Relaxed surfaces of ZnBeO2 (Pmc21)

Miller indices refer to the conventional cell with roughly a = 2.9 Å, b = 5.2 Å, c = 4.8 Å. A slab's termination, or an adsorbate's site, needn't be the most stable one. Unless it was free, the lattice is the bulk crystal's, which may come from another functional.

A (110) slab (10 Be, 20 O and 10 Zn atoms), relaxed in r2SCAN:
40
Lattice="4.7982 0 0 0 5.9661 0 0 0 25.0422" pbc="T T F"
O 0.894 0.212 7.117
O 0.512 2.84 7.155
Zn 2.374 2.905 7.183
Be 2.352 0.02 7.434
O 3.241 1.286 7.7
Be 0.101 1.432 7.768
Zn 0.089 4.59 7.777
O 2.914 4.597 7.959
O 0.503 1.388 9.548
Zn 2.473 1.499 9.591
Be 2.454 4.564 9.653
O 0.84 4.731 9.666
O 3.231 5.834 10.301
Be 0.078 0.006 10.379
Zn 0.091 3.102 10.387
O 2.904 3.176 10.474
Zn 2.469 0.063 12.1
Be 2.463 3.156 12.143
O 0.495 5.952 12.05
O 0.833 3.303 12.201
O 3.232 4.407 12.841
Zn 0.07 1.68 12.942
Be 0.064 4.554 12.899
O 2.894 1.758 12.992
O 0.505 4.534 14.568
Be 2.477 1.738 14.663
O 0.832 1.876 14.741
Zn 2.491 4.608 14.655
O 3.239 2.979 15.376
Be 0.055 3.146 15.389
Zn 0.074 0.245 15.451
O 2.902 0.356 15.495
O 0.515 3.113 17.083
Be 2.5 0.312 17.274
O 0.842 0.458 17.342
Zn 2.489 3.12 17.265
Be 4.751 1.724 17.608
O 3.293 1.531 17.925
Zn 4.773 4.805 17.859
O 2.911 4.87 17.887

A (100) slab (8 Be, 16 O and 8 Zn atoms), relaxed in r2SCAN with the first 16 atoms held:
32
Lattice="4.7982 0 0 0 5.2151 0 0 0 24.082" pbc="T T F"
O 0.494 1.609 9.868
Zn 2.47 1.686 9.868
Zn 0.071 3.529 9.868
O 2.893 3.606 9.868
O 3.234 0.63 11.317
Be 0.064 0.807 11.317
Be 2.463 4.408 11.317
O 0.835 4.585 11.317
O 0.494 1.609 12.765
Zn 2.47 1.686 12.765
Zn 0.071 3.529 12.765
O 2.893 3.606 12.765
O 3.234 0.63 14.214
Be 0.064 0.807 14.214
Be 2.463 4.408 14.214
O 0.835 4.585 14.214
O 0.513 1.633 7.047
O 2.912 3.582 7.047
Zn 2.386 1.769 7.076
Zn 4.785 3.446 7.076
O 3.226 0.633 8.366
Be 0.066 0.819 8.378
Be 2.465 4.396 8.378
O 0.827 4.582 8.366
O 0.527 1.602 15.647
O 2.926 3.613 15.647
Zn 2.519 1.706 15.759
Zn 0.12 3.509 15.759
Be 0.023 0.6 16.823
Be 2.422 4.615 16.823
O 3.328 0.597 17.12
O 0.929 4.618 17.12

A (120) slab (12 Be, 24 O and 12 Zn atoms), relaxed in r2SCAN:
48
Lattice="4.7982 0 0 0 7.7964 0 0 0 25.1166" pbc="T T F"
O 0.535 5.31 7.126
Zn 2.394 5.365 7.142
O 3.271 3.74 7.234
Be 4.711 3.995 7.623
O 0.91 0.706 8.196
Zn 0.093 6.791 8.278
Be 2.37 0.4 8.447
O 2.923 6.714 8.462
O 0.483 3.216 8.92
Zn 2.447 3.223 8.885
O 3.255 1.471 9.153
Be 0.091 1.606 9.217
Be 2.46 6.129 10.052
O 0.84 6.306 10.117
Zn 0.066 4.545 10.345
O 2.887 4.533 10.382
O 0.514 1.072 10.849
Zn 2.492 1.138 10.958
O 3.24 7.132 11.083
Be 0.082 7.258 11.189
Be 2.47 4.022 11.953
O 0.841 4.146 12.091
Zn 0.088 2.361 12.265
O 2.909 2.421 12.352
O 0.51 6.71 12.765
Zn 2.488 6.77 12.852
O 3.24 4.985 13.026
Be 0.071 5.109 13.164
Be 2.481 1.873 13.928
O 0.841 1.998 14.034
Zn 0.093 0.196 14.159
O 2.914 0.262 14.267
O 0.488 4.598 14.734
Zn 2.465 4.586 14.772
O 3.239 2.825 15
Be 0.061 3.002 15.065
Be 2.49 7.525 15.9
O 0.856 7.66 15.963
Zn 0.048 5.908 16.232
O 2.882 5.915 16.196
Be 4.769 0.935 16.67
O 0.523 2.417 16.654
Zn 2.493 2.34 16.839
O 3.309 0.628 16.92
Be 2.311 5.136 17.493
O 0.871 5.391 17.882
O 2.934 3.821 17.991
Zn 4.793 3.766 17.975

A (130) slab (14 Be, 28 O and 14 Zn atoms), relaxed in r2SCAN:
56
Lattice="4.7982 0 0 0 10.1375 0 0 0 23.2936" pbc="T T F"
O 3.278 9.147 6.986
O 0.555 0.558 7.211
Zn 2.422 0.64 7.231
O 2.887 4.071 7.325
O 0.905 5.928 7.341
Zn 4.732 4.335 7.374
Be 4.721 9.307 7.412
Be 2.365 5.534 7.513
O 3.255 6.504 8.4
Be 0.094 6.661 8.519
O 0.492 8.277 8.529
Zn 2.462 8.292 8.49
Zn 0.08 1.656 8.725
Be 2.473 3.287 8.715
O 2.91 1.677 8.806
O 0.835 3.429 8.86
O 3.245 4.067 9.973
O 0.515 5.812 10.026
Be 0.08 4.154 10.12
Zn 2.496 5.859 10.128
Be 2.472 0.813 10.216
Zn 0.07 9.28 10.207
O 2.895 9.283 10.223
O 0.85 0.918 10.385
O 3.251 1.555 11.45
O 0.516 3.31 11.534
Be 0.08 1.65 11.618
Zn 2.495 3.344 11.616
Zn 0.096 6.794 11.678
Be 2.479 8.488 11.675
O 2.915 6.828 11.76
O 0.852 8.582 11.843
O 3.249 9.219 12.908
O 0.496 0.854 13.071
Zn 2.47 0.858 13.086
Be 0.073 9.325 13.078
Zn 0.097 4.279 13.166
Be 2.479 5.983 13.174
O 2.915 4.325 13.267
O 0.846 6.07 13.32
O 3.234 6.709 14.434
O 0.511 8.461 14.487
Be 0.074 6.851 14.578
Zn 2.479 8.482 14.568
Zn 0.063 1.846 14.804
O 2.891 1.861 14.765
Be 2.494 3.476 14.775
O 0.856 3.634 14.893
Be 4.764 4.603 15.78
Be 2.322 0.831 15.882
Zn 2.333 5.803 15.919
O 3.304 4.209 15.953
O 0.488 6.067 15.969
Zn 0.023 9.497 16.063
O 2.954 9.58 16.083
O 0.879 0.99 16.308

A (100) slab (16 Be, 32 O and 16 Zn atoms), relaxed in r2SCAN:
64
Lattice="4.7982 0 0 0 10.4303 0 0 0 25.5308" pbc="T T F"
O 0.533 6.863 7.062
Zn 2.402 6.978 7.092
Zn 0.003 8.667 7.092
O 2.932 8.783 7.062
O 3.251 5.78 8.344
Be 0.106 5.933 8.303
Be 2.505 9.713 8.303
O 0.852 9.865 8.344
O 3.297 0.66 8.372
O 0.897 4.555 8.372
Be 4.758 0.657 8.752
Be 2.359 4.558 8.752
Zn 2.468 1.681 9.747
Zn 0.069 3.535 9.747
O 0.499 1.605 9.91
O 2.898 3.61 9.91
O 0.518 6.802 9.884
Zn 2.502 6.946 9.866
Zn 0.103 8.7 9.866
O 2.918 8.843 9.884
O 3.217 0.665 11.3
O 0.818 4.55 11.3
O 3.22 5.849 11.302
Be 0.069 6.002 11.297
Be 2.468 9.643 11.297
O 0.821 9.797 11.302
Be 0.051 0.811 11.365
Be 2.45 4.404 11.365
O 0.488 6.809 12.747
O 2.887 8.836 12.747
O 0.488 1.594 12.783
Zn 2.466 1.696 12.759
Zn 0.067 3.519 12.759
O 2.887 3.621 12.783
Zn 2.466 6.911 12.771
Zn 0.067 8.734 12.771
O 3.22 0.634 14.229
Be 0.069 0.787 14.234
Be 2.468 4.428 14.234
O 0.821 4.581 14.229
O 3.217 5.88 14.231
Be 0.051 6.027 14.165
Be 2.45 9.619 14.165
O 0.818 9.765 14.231
O 0.518 1.587 15.647
O 2.918 3.628 15.647
O 0.499 6.82 15.621
O 2.898 8.825 15.621
Zn 2.502 1.731 15.665
Zn 0.103 3.485 15.665
Zn 2.468 6.896 15.784
Zn 0.069 8.75 15.784
Be 4.758 5.872 16.779
Be 2.359 9.773 16.779
O 3.251 0.565 17.187
Be 0.106 0.718 17.228
Be 2.505 4.498 17.228
O 0.852 4.65 17.187
O 3.297 5.875 17.159
O 0.897 9.77 17.159
Zn 2.402 1.763 18.439
Zn 0.003 3.452 18.439
O 0.533 1.647 18.469
O 2.932 3.568 18.469
